Relaxed structures: V2SSe2

Hydrostatic pressure was applied to V2SSe2. The atoms and the lattice relaxed at each pressure.

V2SSe2 (P-3m1), at 1 GPa, spin-polarized, relaxed in PBE+D3(BJ) (VASP):
{"group": "P-3m1", "cell": {"a": 3.549, "c": 9.749}, "sites": [["S", "1b", 0, 0, 0.5], ["Se", "2d", "1/3", "2/3", 0.8552], ["V", "2c", 0, 0, 0.2782]]}

V2SSe2 (P-3m1), at 2 GPa, spin-polarized, relaxed in PBE+D3(BJ) (VASP) (doubtful: the run may have ended in a false, metastable or unconverged electronic or spin state):
{"group": "P-3m1", "cell": {"a": 3.467, "c": 9.776}, "sites": [["S", "1b", 0, 0, 0.5], ["Se", "2d", "1/3", "2/3", 0.8596], ["V", "2c", 0, 0, 0.2793]]}

V2SSe2 (P-3m1), at 3 GPa, spin-polarized, relaxed in PBE+D3(BJ) (VASP):
{"group": "P-3m1", "cell": {"a": 3.198, "c": 9.931}, "sites": [["S", "1b", 0, 0, 0.5], ["Se", "2d", "1/3", "2/3", 0.867], ["V", "2c", 0, 0, 0.2862]]}

V2SSe2 (P-3m1), at 4 GPa, spin-polarized, relaxed in PBE+D3(BJ) (VASP):
{"group": "P-3m1", "cell": {"a": 3.182, "c": 9.902}, "sites": [["S", "1b", 0, 0, 0.5], ["Se", "2d", "1/3", "2/3", 0.8682], ["V", "2c", 0, 0, 0.2859]]}
